Relaxed structures: Fm-3m Ar(100) on Fm-3m PrN(100)

1 cell of Ar(100) on 1 of PrN(100), with [01-1] along [011]; the film is strained by +0.5% and +0.5% in the plane and −0.6% along its normal. The learned potential PET-MAD placed the film on the substrate, for up to three pairs of terminations. DFT then relaxed up to 6 Å on each side of the interface, with the rest of the substrate held and the rest of the film rigid, and the same atoms of each slab alone.

The interface (Ar7N9Pr9), relaxed in r2SCAN+rVV10:
25
Lattice="3.6786 0 0 0 3.6786 0 0 0 53.76" pbc="T T F"
Pr 0.002 0.002 6.915
N 1.835 1.831 7.024
N 3.676 0.002 9.39
Pr 1.841 1.839 9.481
Pr 0 0 12.114
N 1.839 1.839 12.114
N 0 0 14.715
Pr 1.839 1.839 14.715
Pr 0 0 17.316
N 1.839 1.839 17.316
N 0 0 19.917
Pr 1.839 1.839 19.917
Pr 0 0 22.518
N 1.839 1.839 22.518
Pr 1.84 1.839 25.135
N 0.001 0 25.192
N 1.835 1.845 27.573
Pr 0.003 3.677 27.665
Ar 0.011 0.048 31.09
Ar 1.872 1.889 33.656
Ar 0.061 0.055 36.244
Ar 1.901 1.895 38.816
Ar 0.061 0.055 41.389
Ar 1.872 1.887 44.096
Ar 0.007 0.047 46.822

The strained slab of Fm-3m Ar(100) alone (Ar7), relaxed in r2SCAN+rVV10:
7
Lattice="3.6786 0 0 0 3.6786 0 0 0 30.24" pbc="T T F"
Ar 0.039 0.055 7.114
Ar 1.904 1.895 9.84
Ar 0.093 0.063 12.548
Ar 1.933 1.902 15.12
Ar 0.093 0.063 17.693
Ar 1.904 1.894 20.4
Ar 0.04 0.054 23.126
